Relaxed structures: I4/mmm CaO2(001) on P212121 Ag2GeO3(001)

6 cells of CaO2(001) on 2 of Ag2GeO3(001), with [110] along [100]; the film is strained by +0.5% and −0.2% in the plane and +0.1% along its normal. The learned potential PET-MAD placed the film on the substrate, for up to three pairs of terminations. DFT then relaxed up to 6 Å on each side of the interface, with the rest of the substrate held and the rest of the film rigid, and the same atoms of each slab alone.

The interface (40 Ag, 36 Ca, 20 Ge and 132 O atoms), relaxed in r2SCAN+rVV10:
228
Lattice="4.6517 0 0 0 13.8612 0 0 0 60.48" pbc="T T F"
O 1.116 6.432 7.447
O 1.116 13.362 7.447
Ag 2.29 1.195 8.081
Ag 2.29 8.126 8.081
Ag 4.605 2.594 8.842
Ag 4.605 9.524 8.842
O 3.809 4.724 8.942
Ge 0.316 6.095 8.9
O 3.809 11.655 8.942
Ge 0.316 13.026 8.9
O 4.15 0.563 9.557
O 4.15 7.494 9.557
O 2.001 2.812 9.843
O 2.001 9.742 9.843
Ge 2.619 4.372 10.244
Ge 2.619 11.303 10.244
O 1.409 5.653 10.28
O 1.409 12.584 10.28
Ag 2.786 0.8 11.129
Ag 2.786 7.731 11.129
O 3.319 4.383 11.864
O 3.319 11.313 11.864
Ag 0.125 2.71 12.074
Ag 0.125 9.64 12.074
Ag 4.636 6.12 12.514
Ag 4.636 13.051 12.514
O 1.399 0.975 12.726
O 1.399 7.906 12.726
Ag 1.905 4.347 13.627
Ag 1.905 11.278 13.627
Ge 2.22 0.901 14.272
O 3.365 2.278 14.306
Ge 2.22 7.832 14.272
O 3.365 9.209 14.306
O 3.014 6.319 14.531
O 3.014 13.249 14.531
O 0.688 4.077 15.357
O 0.688 11.008 15.357
O 1.039 1.187 15.582
Ge 4.545 2.564 15.616
O 1.039 8.118 15.582
Ge 4.545 9.494 15.616
Ag 4.231 6.049 16.26
Ag 4.231 12.979 16.26
O 3.725 2.49 17.161
O 3.725 9.421 17.161
Ag 2.239 4.202 17.311
Ag 2.239 11.133 17.311
Ag 2.413 0.737 17.821
Ag 2.413 7.667 17.821
O 0.927 5.955 17.971
O 0.927 12.886 17.971
Ag 0.421 2.583 18.872
Ag 0.421 9.514 18.872
O 3.612 4.653 19.55
Ge 0.106 6.029 19.516
O 3.612 11.583 19.55
Ge 0.106 12.96 19.516
O 3.964 0.612 19.775
O 3.964 7.542 19.775
O 1.638 2.853 20.601
O 1.638 9.784 20.601
O 1.286 5.743 20.826
O 1.286 12.674 20.826
Ge 2.432 4.367 20.86
Ge 2.432 11.297 20.86
Ag 2.747 0.882 21.505
Ag 2.747 7.812 21.505
O 3.252 4.44 22.405
O 3.252 11.371 22.405
Ag 0.087 2.728 22.556
Ag 0.087 9.659 22.556
Ag 4.565 6.194 23.065
Ag 4.565 13.124 23.065
O 1.399 0.975 23.215
O 1.399 7.906 23.215
Ag 1.905 4.347 24.116
Ag 1.905 11.278 24.116
Ge 2.22 0.901 24.761
O 3.365 2.278 24.794
Ge 2.22 7.832 24.761
O 3.365 9.209 24.794
O 3.014 6.319 25.02
O 3.014 13.249 25.02
O 0.688 4.077 25.845
O 0.688 11.008 25.845
O 1.039 1.187 26.071
Ge 4.545 2.564 26.104
O 1.039 8.118 26.071
Ge 4.545 9.494 26.104
Ag 4.231 6.049 26.749
Ag 4.231 12.979 26.749
O 3.711 2.455 27.639
O 3.645 9.437 27.598
Ag 2.232 4.213 27.792
Ag 2.218 11.217 27.802
Ag 2.443 0.734 28.332
Ag 2.465 7.64 28.382
O 0.94 5.987 28.465
O 0.925 12.98 28.541
Ag 0.387 9.487 29.208
Ag 0.406 2.543 29.343
O 3.631 4.66 29.924
Ge 0.146 6.017 30.03
O 3.646 11.609 30.003
Ge 0.165 12.947 30.129
O 4.035 7.52 30.387
O 4.14 0.599 30.598
O 1.802 9.615 30.753
O 1.678 2.849 31.032
Ge 2.521 4.339 31.298
O 1.366 5.709 31.3
Ge 2.517 11.117 31.297
O 1.353 12.469 31.388
Ag 2.254 0.79 31.883
Ag 2.487 7.691 32.07
Ag 0.209 9.243 32.363
O 3.474 4.382 32.716
Ag 4.558 2.385 32.771
O 3.3 10.805 32.779
O 0.595 0.629 34.092
O 3.443 7.773 34.183
Ca 3.132 5.478 34.676
O 0.739 10.086 34.84
Ca 3.031 10.057 34.887
O 3.002 3.176 35.012
O 0.822 5.456 35.03
O 2.943 12.357 34.991
Ca 2.922 0.841 35.183
O 0.599 0.925 35.573
O 2.841 7.775 35.575
Ca 0.599 12.376 35.724
Ca 0.638 3.269 35.943
Ca 0.529 7.75 35.882
O 0.26 10.078 36.271
O 2.923 2.776 36.446
O 0.117 5.499 36.357
O 2.883 12.776 36.424
O 2.934 0.859 38.21
O 0.613 3.109 38.221
O 2.881 5.54 38.198
O 0.614 7.801 38.21
O 2.916 10.023 38.195
O 0.6 12.439 38.202
Ca 2.909 12.406 38.799
Ca 2.913 3.157 38.857
Ca 0.56 5.47 38.875
Ca 0.577 10.116 38.889
Ca 0.57 0.837 39.149
Ca 2.891 7.785 39.154
O 2.879 0.851 39.698
O 0.553 3.161 39.698
O 2.879 5.471 39.698
O 0.553 7.782 39.698
O 2.879 10.092 39.698
O 0.553 12.402 39.698
O 0.553 0.851 41.513
O 2.879 3.161 41.513
O 0.553 5.471 41.513
O 2.879 7.782 41.513
O 0.553 10.092 41.513
O 2.879 12.402 41.513
Ca 2.879 0.851 42.265
Ca 0.553 3.161 42.265
Ca 2.879 5.471 42.265
Ca 0.553 7.782 42.265
Ca 2.879 10.092 42.265
Ca 0.553 12.402 42.265
O 0.553 0.851 43.017
O 2.879 3.161 43.017
O 0.553 5.471 43.017
O 2.879 7.782 43.017
O 0.553 10.092 43.017
O 2.879 12.402 43.017
O 2.879 0.851 44.832
O 0.553 3.161 44.832
O 2.879 5.471 44.832
O 0.553 7.782 44.832
O 2.879 10.092 44.832
O 0.553 12.402 44.832
Ca 0.553 0.851 45.584
Ca 2.879 3.161 45.584
Ca 0.553 5.471 45.584
Ca 2.879 7.782 45.584
Ca 0.553 10.092 45.584
Ca 2.879 12.402 45.584
O 2.879 0.851 46.336
O 0.553 3.161 46.336
O 2.879 5.471 46.336
O 0.553 7.782 46.336
O 2.879 10.092 46.336
O 0.553 12.402 46.336
O 0.553 0.851 48.151
O 2.879 3.161 48.151
O 0.553 5.471 48.151
O 2.879 7.782 48.151
O 0.553 10.092 48.151
O 2.879 12.402 48.151
Ca 2.868 0.854 48.886
Ca 0.542 3.164 48.886
Ca 2.868 5.474 48.886
Ca 0.542 7.784 48.886
Ca 2.868 10.095 48.886
Ca 0.542 12.405 48.886
O 0.534 0.857 49.647
O 2.86 3.167 49.647
O 0.534 5.478 49.647
O 2.86 7.788 49.647
O 0.534 10.098 49.647
O 2.86 12.408 49.647
O 2.878 0.848 51.493
O 0.552 3.158 51.493
O 2.878 5.469 51.493
O 0.552 7.779 51.493
O 2.878 10.089 51.493
O 0.552 12.399 51.493
Ca 0.55 0.848 52.182
Ca 2.875 3.158 52.182
Ca 0.55 5.468 52.182
Ca 2.875 7.778 52.182
Ca 0.55 10.088 52.182
Ca 2.875 12.399 52.182
O 2.874 0.844 53.002
O 0.548 3.154 53.002
O 2.874 5.465 53.002
O 0.548 7.775 53.002
O 2.874 10.085 53.002
O 0.548 12.395 53.002

The strained slab of I4/mmm CaO2(001) alone (36 Ca and 72 O atoms), relaxed in r2SCAN+rVV10:
108
Lattice="4.6517 0 0 0 13.8612 0 0 0 32" pbc="T T F"
O 0.528 5.476 6.95
O 0.529 0.856 6.95
O 2.855 3.166 6.951
O 2.854 7.787 6.951
O 0.529 10.097 6.95
O 2.855 12.407 6.95
Ca 2.859 0.854 7.761
Ca 0.534 3.164 7.761
Ca 2.86 5.474 7.762
Ca 0.534 7.784 7.76
Ca 2.86 10.095 7.762
Ca 0.534 12.405 7.761
O 0.534 0.853 8.455
O 2.861 3.164 8.455
O 0.535 5.474 8.455
O 2.861 7.784 8.455
O 0.535 10.094 8.455
O 2.86 12.404 8.455
O 2.813 0.874 10.284
O 0.487 3.184 10.285
O 2.812 5.495 10.284
O 0.486 7.805 10.284
O 2.812 10.116 10.284
O 0.487 12.425 10.285
Ca 0.519 0.862 11.015
Ca 2.844 3.172 11.012
Ca 0.518 5.483 11.017
Ca 2.844 7.793 11.012
Ca 0.518 10.103 11.016
Ca 2.845 12.413 11.014
O 2.875 0.85 11.774
O 0.549 3.16 11.774
O 2.875 5.47 11.774
O 0.549 7.78 11.774
O 2.875 10.09 11.774
O 0.549 12.401 11.774
O 0.549 0.85 13.589
O 2.875 3.16 13.589
O 0.549 5.47 13.589
O 2.875 7.78 13.589
O 0.549 10.09 13.589
O 2.875 12.401 13.589
Ca 2.875 0.85 14.341
Ca 0.549 3.16 14.341
Ca 2.875 5.47 14.341
Ca 0.549 7.78 14.341
Ca 2.875 10.09 14.341
Ca 0.549 12.401 14.341
O 0.549 0.85 15.093
O 2.875 3.16 15.093
O 0.549 5.47 15.093
O 2.875 7.78 15.093
O 0.549 10.09 15.093
O 2.875 12.401 15.093
O 2.875 0.85 16.908
O 0.549 3.16 16.908
O 2.875 5.47 16.908
O 0.549 7.78 16.908
O 2.875 10.09 16.908
O 0.549 12.401 16.908
Ca 0.549 0.85 17.66
Ca 2.875 3.16 17.66
Ca 0.549 5.47 17.66
Ca 2.875 7.78 17.66
Ca 0.549 10.09 17.66
Ca 2.875 12.401 17.66
O 2.875 0.85 18.412
O 0.549 3.16 18.412
O 2.875 5.47 18.412
O 0.549 7.78 18.412
O 2.875 10.09 18.412
O 0.549 12.401 18.412
O 0.549 0.85 20.226
O 2.875 3.16 20.226
O 0.549 5.47 20.226
O 2.875 7.78 20.226
O 0.549 10.09 20.226
O 2.875 12.401 20.226
Ca 2.864 0.852 20.962
Ca 0.538 3.163 20.962
Ca 2.864 5.473 20.962
Ca 0.538 7.783 20.962
Ca 2.864 10.093 20.962
Ca 0.538 12.403 20.962
O 0.53 0.856 21.723
O 2.856 3.166 21.723
O 0.53 5.476 21.723
O 2.856 7.786 21.723
O 0.53 10.097 21.723
O 2.856 12.407 21.723
O 2.874 0.847 23.569
O 0.548 3.157 23.569
O 2.874 5.467 23.569
O 0.548 7.777 23.569
O 2.874 10.088 23.569
O 0.548 12.398 23.569
Ca 0.546 0.846 24.257
Ca 2.872 3.156 24.257
Ca 0.546 5.467 24.257
Ca 2.872 7.777 24.257
Ca 0.546 10.087 24.257
Ca 2.872 12.397 24.257
O 2.87 0.843 25.078
O 0.544 3.153 25.078
O 2.87 5.463 25.078
O 0.544 7.773 25.078
O 2.87 10.084 25.078
O 0.544 12.394 25.078
